Relaxed crystal structures

GdIrO3 (I4/mmm), relaxed in r2SCAN:
{"group": "I4/mmm", "cell": {"a": 3.868, "c": 17.846}, "sites": [["Gd", "4e", 0, 0, 0.1831], ["Ir", "4e", 0, 0, 0.4299], ["O", "4d", 0, 0.5, 0.25], ["O", "8g", 0, 0.5, 0.0866]]}

GdIrO3 (Pnma), relaxed in r2SCAN:
{"group": "Pbnm", "cell": {"a": 5.247, "b": 5.893, "c": 7.648}, "sites": [["Gd", "4c", 0.9666, 0.0852, 0.25], ["Ir", "4b", 0.5, 0, 0], ["O", "4c", 0.1332, 0.4484, 0.25], ["O", "8d", 0.6726, 0.3095, 0.0577]]}

GdIrO3 (Cmcm), relaxed in r2SCAN:
{"group": "Cmcm", "cell": {"a": 3.277, "b": 9.652, "c": 7.357}, "sites": [["Gd", "4c", 0, 0.2438, 0.25], ["Ir", "4a", 0, 0, 0], ["O", "4c", 0.5, 0.4069, 0.25], ["O", "8f", 0.5, 0.1315, 0.0469]]}

GdScO3 (Cmcm), relaxed in r2SCAN:
{"group": "Cmcm", "cell": {"a": 3.18, "b": 10.274, "c": 7.472}, "sites": [["Gd", "4c", 0, 0.2579, 0.25], ["Sc", "4a", 0, 0, 0], ["O", "4c", 0.5, 0.4146, 0.25], ["O", "8f", 0.5, 0.1355, 0.0605]]}

GdIrO3 (Pnma), relaxed in r2SCAN:
{"group": "Pnma", "cell": {"a": 6.737, "b": 3.285, "c": 10.539}, "sites": [["Gd", "4c", 0.432, 0.25, 0.8268], ["Ir", "4c", 0.1768, 0.25, 0.0493], ["O", "4c", 0.3214, 0.25, 0.2209], ["O", "4c", 0.1565, 0.25, 0.4891], ["O", "4c", -0.0122, 0.25, 0.8954]]}

GdIrO3 (Pnma), relaxed in r2SCAN:
{"group": "Pbnm", "cell": {"a": 5.147, "b": 12.154, "c": 7.481}, "sites": [["Gd", "4c", 0.8503, 0.1806, 0.25], ["Gd", "4c", 0.06, 0.9244, 0.25], ["Ir", "8d", 0.4094, 0.1264, 0.0035], ["O", "8d", 0.7389, 0.0296, 0.0462], ["O", "8d", 0.5629, 0.2848, 0.0544], ["O", "4c", 0.2529, 0.0985, 0.25], ["O", "4c", 0.4473, 0.8456, 0.25]]}

GdIrO3 (Imma), relaxed in r2SCAN:
{"group": "Imma", "cell": {"a": 7.323, "b": 6.94, "c": 10.403}, "sites": [["Gd", "4b", 0, 0, 0.5], ["Gd", "4d", 0.25, 0.25, 0.75], ["Ir", "4a", 0, 0, 0], ["Ir", "4c", 0.25, 0.25, 0.25], ["O", "4e", 0, 0.25, 0.6329], ["O", "4e", 0, 0.25, 0.3393], ["O", "16j", 0.2041, 0.0297, 0.1245]]}

GdIrO3 (Imm2), relaxed in r2SCAN:
{"group": "Imm2", "cell": {"a": 7.193, "b": 21.485, "c": 10.053}, "sites": [["Gd", "4d", 0, 0.0846, 0.3739], ["Gd", "4d", 0, 0.2535, 0.3894], ["Gd", "4d", 0, 0.4201, 0.375], ["Gd", "4c", 0.2535, 0, 0.6216], ["Gd", "8e", 0.2489, 0.3299, 0.6404], ["Ir", "4d", 0, 0.0632, 0.9262], ["Ir", "4d", 0, 0.2455, 0.8914], ["Ir", "4d", 0, 0.4166, 0.8671], ["Ir", "4c", 0.1958, 0, 0.0824], ["Ir", "8e", 0.2511, 0.338, 0.1363], ["O", "4d", 0, 0.3345, 0.2201], ["O", "4d", 0, 0.3292, 0.7985], ["O", "8e", 0.2146, 0.2645, 0.0142], ["O", "8e", 0.2074, 0.404, -0.0019], ["O", "4d", 0, 0.1595, 0.9802], ["O", "4d", 0, 0.1606, 0.5503], ["O", "8e", 0.2099, 0.0881, 0.7662], ["O", "8e", 0.2086, 0.2313, 0.7653], ["O", "2b", 0, 0.5, 0.9498], ["O", "2b", 0, 0.5, 0.5273], ["O", "8e", 0.2278, 0.4295, 0.7376], ["O", "2a", 0, 0, 0.4975], ["O", "4d", 0, 0.3395, 0.5117], ["O", "4d", 0, 0.172, 0.2632], ["O", "2b", 0, 0.5, 0.241]]}

GdIrO3 (R-3), relaxed in r2SCAN:
{"group": "R-3", "cell": {"a": 5.645, "c": 14.062}, "sites": [["Gd", "6c", 0, 0, 0.3652], ["Ir", "6c", 0, 0, 0.1594], ["O", "18f", 0.3135, 0.0178, 0.2405]]}

GdIrO3 (P21/c), relaxed in r2SCAN:
{"group": "P2_1/a", "cell": {"a": 5.619, "b": 6.057, "c": 7.87, "beta": 83.37}, "sites": [["Gd", "4e", 0.271, 0.0002, 0.3646], ["Ir", "4e", 0.2492, 0.1254, -0.0034], ["O", "4e", 0.5506, 0.1247, 0.1244], ["O", "4e", 0.5569, 0.6229, 0.1286], ["O", "4e", 0.005, 0.2496, 0.4991]]}

GdIrO3 (P21/c), relaxed in r2SCAN:
{"group": "P2_1/c", "cell": {"a": 9.627, "b": 11.858, "c": 6.847, "beta": 90.09}, "sites": [["Gd", "4e", 0.0165, 0.1584, 0.0086], ["Gd", "4e", 0.3251, 0.1781, 0.6762], ["Gd", "4e", 0.3322, 0.0083, 0.1349], ["Ir", "4e", 0.0804, 0.5787, 0.9253], ["Ir", "4e", 0.2566, 0.7478, 0.2527], ["Ir", "4e", 0.42, 0.5829, 0.086], ["O", "4e", 0.0775, 0.1666, 0.6647], ["O", "4e", 0.0838, 0.6691, 0.1662], ["O", "4e", 0.0839, 0.5027, 0.6686], ["O", "4e", 0.2488, 0.1674, 0.9972], ["O", "4e", 0.2506, 0.6685, 0.5038], ["O", "4e", 0.2516, 0.503, 0.0022], ["O", "4e", 0.412, 0.1608, 0.3342], ["O", "4e", 0.4201, 0.6681, 0.8402], ["O", "4e", 0.4221, 0.0052, 0.8282]]}
